Relaxed structures: amorphous Al55Hf28Ti17 oxide

A learned potential made each cell by melting and quenching, and DFT then relaxed it at 0 K.

A cell of the glass, with its volume free (Al20Hf10O62Ti6), relaxed in r2SCAN+rVV10:
98
Lattice="10.3563 0 0 0 10.3563 0 0 0 10.3563" pbc="T T T"
O 9.241 9.699 0.072
Al 1.695 5.861 0.233
O 7.375 7.315 0.345
O 9.29 2.588 0.385
Ti 9.261 7.627 0.352
O 4.44 9.351 0.359
O 1.772 2.28 0.5
O 7.218 0.706 0.692
Al 8.714 4.339 0.816
Hf 3.665 2.987 0.992
O 0.598 7.013 1.039
O 4.981 6.213 1.142
Al 0.327 2.473 1.631
O 2.462 5.146 1.693
O 10.222 4.207 1.877
Hf 1.31 8.787 1.894
Ti 6.502 6.837 1.988
O 4.453 1.249 2.152
O 7.711 5.262 2.153
O 3.073 7.847 2.231
O 9.393 8.571 2.244
O 6.479 8.861 2.313
Hf 8.073 10.309 2.318
Hf 4.334 9.499 2.423
O 4.723 3.814 2.549
Al 3.795 6.163 2.615
O 9.744 1.285 2.745
O 2.442 10.296 2.753
O 1.702 2.692 2.939
O 6.867 1.476 3.282
Hf 1.138 4.695 3.414
O 5.315 6.892 3.431
Ti 5.192 2.373 3.498
Al 8.286 5.562 3.781
O 0.923 8.494 3.838
Al 2.317 1.313 3.852
O 10.01 6.036 3.852
O 7.855 7.268 3.895
Al 9.631 7.828 3.991
O 2.931 5.479 4.089
Al 6.566 8.482 4.27
O 5.026 9.524 4.278
O 7.837 9.853 4.367
Al 10.012 1.767 4.488
O 3.693 1.969 4.691
O 10.326 3.526 4.673
O 1.022 0.753 4.963
Al 7.133 1.12 5.046
O 7.569 4.719 5.086
O 5.952 2.688 5.251
O 3.087 7.807 5.41
O 8.644 1.876 5.609
Al 3.379 6.071 5.708
Hf 1.544 9.158 5.683
O 9.947 8.178 5.753
O 6.137 8.112 5.949
Al 4.48 8.868 5.919
O 3.296 10.186 6.095
Al 6.104 4.184 6.237
O 5.074 5.646 6.211
Hf 9.005 3.903 6.32
O 6.199 0.473 6.451
Hf 4.209 1.543 6.744
O 2.248 5.513 6.829
O 9.766 5.793 6.953
Al 5.786 7 7.302
Ti 9.189 7.638 7.349
O 0.18 3.466 7.471
O 7.411 4.076 7.528
O 2.58 2.167 7.633
O 5.162 3.189 7.583
O 4.344 8.066 7.627
O 8.892 9.529 7.646
Al 0.87 5.14 7.697
O 1.462 9.198 7.746
Al 7.332 10.291 7.68
O 7.577 6.928 7.804
O 4.233 0.325 8.556
O 7.476 1.511 8.653
O 5.665 6.06 8.838
O 10.28 1.036 8.923
Hf 1.214 2.552 8.899
O 6.495 9.422 8.927
Ti 6.355 3.042 8.971
O 10.083 7.778 8.994
Hf 3.147 8.961 8.996
Al 0.158 9.612 8.999
O 1.145 4.715 9.389
Al 7.376 5.941 9.37
O 2.907 6.938 9.765
Al 8.709 1.081 9.945
O 3.786 4.264 9.916
Al 4.327 5.889 9.876
Ti 5.613 0.195 9.951
O 5.189 2.152 10.142
O 7.132 4.254 10.138
O 9.062 5.747 10.083
O 1.563 9.479 10.296

A cell of the glass, with its volume free (Al20Hf10O62Ti6), relaxed in r2SCAN+rVV10:
98
Lattice="10.3789 0 0 0 10.3789 0 0 0 10.3789" pbc="T T T"
O 9.069 4.64 0.439
O 0.744 6.99 0.382
Ti 7.214 8.554 0.388
O 0.398 10.153 0.424
Hf 2.468 5.805 0.46
O 6.093 9.978 0.555
Al 4.337 9.901 0.671
Hf 3.364 2.622 0.789
Al 6.383 2.219 0.88
Al 0.337 8.545 1.114
Al 9.882 5.996 1.323
Hf 10.173 1.506 1.426
O 9.061 7.878 1.393
O 6.614 3.961 1.451
O 6.647 7.192 1.555
O 7.846 1.526 1.747
O 3.646 4.406 1.673
Hf 5.334 5.585 1.748
O 3.481 6.968 1.812
O 1.026 5.158 1.909
O 4.791 1.815 2.124
O 1.652 2.284 2.076
O 3.867 9.798 2.329
Al 8.154 3.995 2.395
O 1.336 8.557 2.545
O 9.685 3.127 2.568
O 8.645 5.719 2.716
O 9.8 0.123 2.866
Al 0.903 3.745 2.918
Al 8.146 7.529 2.94
Al 8.073 0.416 3.094
Ti 3.16 8.235 3.127
O 7.318 9.237 3.149
O 5.629 5.513 3.712
O 4.865 7.92 3.814
Hf 3.921 0.955 3.887
O 7.49 3.706 4.044
O 9.59 7.976 4.065
Hf 0.625 9.468 4.338
O 2.597 9.789 4.424
Al 6.236 8.759 4.498
O 7.769 1.136 4.637
O 0.896 4.289 4.568
Al 7.31 5.369 4.646
O 7.36 7.181 4.56
O 2.712 7.028 4.667
O 4.947 2.507 4.939
O 5.282 10.299 4.94
Al 6.675 2.521 5.037
O 2.566 1.956 5.142
Al 1.963 5.532 5.137
Hf 4.738 6.513 5.325
O 0.071 0.664 5.389
O 3.51 4.842 5.533
O 8.841 5.39 5.635
Ti 9.352 7.209 5.764
Al 8.827 1.321 6.076
Al 3.629 3.15 6.074
O 6.24 5.158 6.074
O 0.561 8.38 6.115
O 5.709 8.218 6.161
Al 1.139 1.895 6.263
O 9.875 2.723 6.334
Al 10.143 4.432 6.3
O 0.785 6.001 6.413
Al 4.848 9.704 6.629
O 7.221 2.318 6.722
O 1.997 3.4 7.056
O 8.409 7.856 7.074
O 3.229 8.703 7.17
O 8.726 0.128 7.384
O 4.061 0.799 7.436
Ti 1.671 7.654 7.446
O 4.783 3.372 7.526
O 4.655 6.417 7.596
O 1.233 0.946 7.833
Ti 5.743 4.938 7.775
O 6.184 10.153 7.812
Al 7.574 9.07 8.023
Hf 5.954 1.772 8.226
O 10.126 4.397 8.223
Al 1.545 4.42 8.409
O 1.07 8.872 8.646
Hf 2.745 10.206 8.583
O 7.296 4.746 8.665
O 2.081 6.144 8.651
Hf 10.022 0.199 8.908
Al 4.813 7.344 9.111
O 6.518 7.875 9.181
Ti 8.703 3.738 9.323
O 7.404 2.263 9.59
O 8.498 9.333 9.584
O 3.897 8.727 9.749
O 9.886 2.014 9.861
O 2.217 3.87 9.942
O 5.034 2.377 10.027
O 4.586 5.937 10.142
O 3.119 0.674 10.368

A cell of the glass, with its volume free (Al20Hf10O62Ti6), relaxed in r2SCAN+rVV10:
98
Lattice="10.3207 0 0 0 10.3207 0 0 0 10.3207" pbc="T T T"
Hf 4.421 2.238 0.087
O 6.809 4.717 0.129
Hf 2.495 7.807 0.149
O 10.277 4.308 0.282
O 6.082 7.379 0.436
Al 10.037 6.069 0.483
O 3.072 3.645 0.628
O 9.752 1.282 0.836
Hf 5.574 9.444 0.985
O 9.026 8.837 1.152
O 1.609 9.572 1.21
O 4.105 0.634 1.285
O 7.089 0.703 1.478
Al 10.244 10.03 1.609
O 5.584 2.903 1.819
O 1.984 6.77 1.844
Hf 10.165 2.993 1.854
Ti 6.799 4.441 1.87
Hf 3.199 5.104 2.078
Al 2.593 0.414 2.196
O 8.163 3.207 2.208
O 9.866 6.515 2.155
Al 5.768 7.001 2.159
O 4.243 8.059 2.175
O 1.65 1.887 2.443
O 5.133 5.379 2.409
Al 8.453 7.595 2.368
O 7.382 6.146 2.496
O 6.749 8.537 2.609
O 1.268 4.47 2.738
Ti 6.558 1.729 2.915
Al 0.927 6.279 3.341
O 10.221 10.261 3.373
O 5.547 0.339 3.593
O 3.494 3.533 3.62
Al 2.996 8.088 3.575
O 2.979 9.979 3.724
Al 1.79 3.101 3.848
O 10.164 2.809 3.893
O 2.992 6.2 3.98
O 1.226 7.974 4.015
O 8.679 8.175 4.117
Al 7.134 9.522 4.058
O 7.945 0.828 4.244
O 6.336 2.812 4.475
Al 9.664 1.214 4.558
O 10.281 5.691 4.704
Al 10.274 8.912 4.745
Al 4.715 3.365 4.853
O 4.013 8.181 5.098
Al 8.742 6.615 5.304
Hf 4.3 10.233 5.333
Al 9.869 4.101 5.471
O 8.205 4.87 5.488
O 1.485 3.204 5.631
O 5.026 4.918 5.641
O 6.377 9.531 5.618
O 10.103 0.002 5.841
O 4.104 2.014 5.845
Ti 3.823 6.406 5.788
O 6.998 6.909 5.824
O 9.107 2.469 5.972
Ti 7.395 1.885 6.126
O 9.874 7.734 6.31
Al 6.698 5.094 6.378
O 2.557 0.181 6.631
O 2.346 6.087 6.729
O 6.588 3.188 7.001
Ti 6.16 8.143 6.988
Hf 2.436 2.164 7.133
O 10.123 4.983 7.338
O 4.793 7.002 7.276
O 4.837 9.655 7.346
Al 9.677 0.381 7.511
O 7.917 0.818 7.537
Hf 0.811 6.865 7.588
O 0.486 1.719 7.946
O 6.856 5.288 8.124
O 7.291 7.836 8.349
Ti 3.333 9.796 8.293
O 2.03 3.8 8.441
O 2.018 8.433 8.42
Hf 10.267 3.559 8.666
Al 6.583 3.625 8.819
O 3.29 1.276 8.912
O 4.722 3.779 8.932
O 9.448 9.783 9.007
O 8.416 2.961 9.103
Al 3.278 4.595 9.393
Al 6.926 6.363 9.515
O 6.216 1.97 9.593
O 0.873 6.676 9.646
Al 8.365 8.54 9.692
O 6.93 9.661 9.845
Hf 7.985 1.059 9.904
O 4.034 9.044 9.909
O 8.621 6.746 10.027
O 3.502 6.078 10.258

A cell of the glass, with its volume free (Al20Hf10O64Ti7), relaxed in r2SCAN+rVV10:
101
Lattice="10.3212 0 0 0 10.3212 0 0 0 10.3212" pbc="T T T"
O 1.226 6.058 0.113
Al 9.167 2.731 0.234
O 3.888 5.738 0.643
Hf 5.605 0.519 0.737
O 9.2 1.053 0.79
Hf 4.898 3.726 0.821
Hf 9.928 6.936 0.918
O 6.479 2.321 1.323
O 7.002 7.013 1.332
O 7.358 9.815 1.295
O 4.084 1.492 1.545
O 9.66 8.929 1.56
O 1.487 2.352 1.661
O 8.791 3.602 1.703
Ti 2.442 6.032 1.87
O 5.093 9.164 1.909
Al 2.501 0.913 2.056
O 1.165 7.389 2.238
Al 8.697 0.157 2.449
O 6.055 4.603 2.408
Al 6.676 8.449 2.384
O 3.576 4.087 2.495
O 9.051 6.109 2.519
O 2.351 9.564 2.54
O 1.091 4.885 2.581
Al 7.244 3.075 2.768
Al 7.272 5.876 2.785
Al 3.781 8.648 2.934
Al 9.675 4.476 2.98
O 3.596 6.907 3.018
Al 0.687 8.993 3.041
Ti 1.928 3.303 3.264
O 10.233 0.296 3.388
O 8.071 1.617 3.51
O 7.766 9.178 3.654
O 2.386 1.57 3.754
O 6.46 7.11 3.793
Al 4.73 4.094 3.919
O 0.139 3.178 4.009
O 8.038 4.504 3.955
O 5.966 2.84 4.126
O 4.653 8.793 4.455
Al 9.661 1.612 4.578
O 0.638 8.47 4.813
O 3.061 3.657 4.879
Al 4.941 7.057 4.932
O 4.886 5.304 5.188
Ti 7.607 8.284 5.35
Hf 6.79 1.554 5.471
O 2.646 9.989 5.509
O 8.644 0.445 5.64
O 4.62 1.305 5.576
O 8.609 6.655 5.579
O 3.117 6.965 5.706
Hf 2.623 1.743 5.79
Al 4.458 9.877 5.819
O 8.677 2.893 5.924
Ti 8.288 4.807 5.865
O 0.524 1.434 6.1
Ti 1.883 8.349 6.068
O 6.149 7.617 6.292
O 6.31 10.031 6.332
Hf 3.113 5.072 6.525
O 8.73 8.667 6.931
Ti 9.935 10.121 6.855
O 1.771 3.51 7.022
O 9.687 4.855 7.128
O 6.509 2.577 7.195
O 7.2 5.343 7.244
O 0.744 7.01 7.303
O 4.036 9.017 7.344
Hf 10.166 2.956 7.527
O 4.488 4.018 7.571
O 1.331 9.479 7.581
O 3.081 1.302 7.827
Hf 9.1 6.829 7.853
Al 6.188 4.217 8.067
Hf 5.965 8.924 8.132
O 2.871 6.009 8.301
O 9.556 0.627 8.382
Al 3.932 2.636 8.518
Al 6.987 1.843 8.703
Ti 2.871 9.876 8.842
Al 1.457 7.065 8.945
O 8.264 2.941 9.039
O 5.464 7.175 9.1
O 7.66 8.068 9.115
O 7.071 0.19 9.152
O 10.178 8.083 9.42
O 5.398 2.244 9.45
O 0.343 2.959 9.538
Al 3.882 6.714 9.537
O 4.669 9.924 9.508
O 2.74 8.131 9.623
O 8.705 5.93 9.726
O 6.124 4.783 9.772
O 3.167 3.305 9.932
Al 6.948 6.477 9.952
Hf 8.88 9.697 9.971
O 2.101 0.575 10.225
Al 1.771 2.334 10.273

A cell of the glass, with its volume free (Al20Hf11O64Ti6), relaxed in r2SCAN+rVV10:
101
Lattice="10.3963 0 0 0 10.3963 0 0 0 10.3963" pbc="T T T"
O 2.805 6.396 0.012
O 9.992 7.349 0.105
Hf 0.615 1.345 0.156
O 0.854 3.305 0.201
Al 1.954 4.759 0.4
O 9.581 10.167 0.541
O 5.088 7.044 0.785
O 1.772 8.741 0.784
O 4.253 9.78 0.763
O 7.533 7.983 0.857
Al 8.101 0.752 0.958
O 6.734 4.082 0.981
O 8.884 5.424 1.248
Al 5.056 3.475 1.378
O 3.247 3.867 1.495
O 9.139 2.006 1.559
Hf 3.552 7.878 1.626
O 6.995 10.21 1.893
O 1.56 1.16 2.012
O 1.228 5.492 1.951
Al 5.241 0.039 2.103
O 5.211 1.832 2.066
Ti 10.158 6.475 2.175
Al 1.209 9.715 2.385
Ti 7.54 4.919 2.48
Al 6.869 8.285 2.47
O 0.025 8.298 2.658
O 5.159 8.651 2.802
Hf 2.177 2.954 2.955
O 6.598 6.506 2.987
O 2.731 9.245 3.146
O 5.411 4.108 3.25
Hf 9.265 1.955 3.545
O 10.205 0.144 3.627
O 0.355 3.236 3.711
O 8.078 3.711 3.674
O 9.127 6.215 3.652
O 3.621 6.713 3.749
Al 5.388 2.135 3.838
O 5.275 0.245 4.031
O 7.735 8.969 3.984
Al 9.522 8.978 4.029
O 3.565 2.274 4.141
Ti 5.322 5.847 4.245
O 7.389 1.536 4.375
Hf 4.069 8.875 4.648
Al 6.91 10.307 4.844
O 2.235 4.138 4.943
O 6.71 5.234 5.32
O 0.62 5.863 5.537
Al 9.319 6.437 5.45
O 9.952 8.189 5.467
O 5.454 2.537 5.633
Al 3.742 3.395 5.633
O 5.332 7.448 5.56
O 2.357 8.197 5.614
O 9.477 2.342 5.727
Ti 0.34 3.948 5.666
Hf 2.55 6.195 5.709
Hf 7.501 3.34 5.91
O 4.278 5.076 5.936
O 9.019 4.736 6.085
O 3.576 10.231 6.136
O 6.124 10.303 6.407
O 0.993 0.433 6.673
Al 4.721 1.068 6.66
O 8.195 7.201 6.703
O 8.693 10.281 6.668
Ti 2.023 9.448 6.979
Al 9.863 1.215 7.056
O 3.505 2.422 7.099
Hf 6.466 6.251 7.104
Al 9.267 8.62 7.105
O 0.879 3.593 7.299
O 7.523 2.046 7.566
O 6.573 4.282 7.61
O 2.472 6.492 7.722
O 0.476 8.472 7.901
Hf 7.1 0.057 8.197
O 4.899 0.84 8.467
O 5.141 6.454 8.612
O 10.13 1.776 8.748
O 2.886 9.044 8.666
O 8.467 9.053 8.742
Al 0.149 3.686 8.908
Al 3.586 5.795 8.863
Ti 3.585 2.46 8.961
O 5.884 8.956 9.104
O 2.924 4.192 9.215
O 7.585 6.412 9.155
Hf 7.043 3.223 9.275
O 8.847 4.068 9.287
O 0.509 5.471 9.404
Hf 1.391 7.576 9.435
Al 4.322 9.792 9.4
O 2.456 1.287 9.685
O 7.304 1.246 9.903
Al 9.096 5.759 9.871
Al 6.256 7.351 9.932
O 5.064 3.043 9.96
Al 8.877 8.658 10.377

A cell of the glass, with its volume free (Al20Hf10O62Ti6), relaxed in r2SCAN+rVV10:
98
Lattice="10.3103 0 0 0 10.3103 0 0 0 10.3103" pbc="T T T"
O 8.528 9.531 0.026
Hf 6.779 8.26 0.145
O 7.273 4.111 0.242
Ti 10.267 6.403 0.42
Al 6.413 2.696 0.537
O 1.331 1.361 0.644
O 4.624 2.708 0.58
Al 4.218 6.248 0.644
O 8.478 6.711 0.586
Hf 0.432 3.272 0.696
O 2.301 6.445 0.867
O 5.985 6.542 0.906
Ti 2.289 8.342 1.08
Al 7.371 5.499 1.184
O 0.426 7.88 1.49
Hf 8.291 0.489 1.673
O 9.354 2.324 1.737
O 2.268 3.509 1.816
O 3.943 8.52 1.779
O 0.144 5.033 1.863
O 6.936 9.194 1.872
O 6.767 1.901 2.056
Al 3.879 2.756 2.226
O 4.006 5.689 2.375
O 10.073 10.164 2.363
Ti 1.343 0.871 2.453
O 3.387 1.129 2.669
Hf 1.952 5.41 2.71
O 1.994 9.435 2.712
O 7.698 5.04 2.874
O 5.14 3.527 3.247
Al 3.816 9.765 3.163
Ti 10.263 8.444 3.27
O 8.559 7.745 3.535
Hf 7.173 3.116 3.599
Al 7.011 8.918 3.634
O 7.945 0.196 3.772
O 1.259 7.03 3.822
O 5.366 9.536 3.934
O 1.049 1.909 3.965
Al 7.703 6.277 4.149
O 6.133 7.092 4.068
Hf 4.738 5.529 4.256
O 2.785 4.568 4.351
O 0.506 9.222 4.776
O 6.476 4.564 5.041
O 3.639 7.12 4.979
O 3.187 9.626 5.044
O 9.198 3.441 5.122
Al 2.09 8.122 5.058
O 6.727 1.987 5.201
Ti 0.263 2.171 5.521
Al 7.698 0.469 5.589
Hf 5.046 8.498 5.712
O 7.182 8.959 5.678
O 8.228 6.185 5.814
O 9.459 0.759 5.94
O 3.913 2.279 5.9
Al 2.929 3.73 5.858
Al 3.367 0.628 6.357
Al 8.796 4.628 6.421
Hf 5.831 3.278 6.475
O 1.35 3.433 6.54
O 4.294 4.739 6.486
Al 0.253 9.636 6.537
O 5.151 0.058 6.614
O 1.553 0.809 6.661
O 1.467 8.191 6.697
Al 7.645 7.592 6.841
O 5.831 6.934 6.908
O 9.384 8.207 7.033
O 10.138 5.326 7.287
O 7.492 0.921 7.422
O 3.805 8.236 7.438
O 7.735 3.595 7.453
Al 0.579 6.945 7.524
O 2.215 5.872 7.806
Ti 4.064 6.422 7.915
Al 1.155 4.363 8.138
O 3.479 0.523 8.308
O 5.168 2.698 8.34
O 0.006 10.076 8.346
Hf 5.737 0.74 8.414
Al 8.339 2.174 8.461
O 7.554 8.018 8.589
Hf 1.475 0.95 8.919
Al 9.225 8.77 8.861
O 10.029 2.386 8.981
O 2.255 3.071 9.004
Al 3.743 9.085 8.999
O 0.141 7.449 9.191
Al 3.935 3.413 9.411
O 4.276 5.109 9.485
O 4.104 7.447 9.619
O 0.404 4.841 9.714
O 5.378 9.598 9.684
O 7.222 1.57 9.773
O 2.23 9.418 9.895
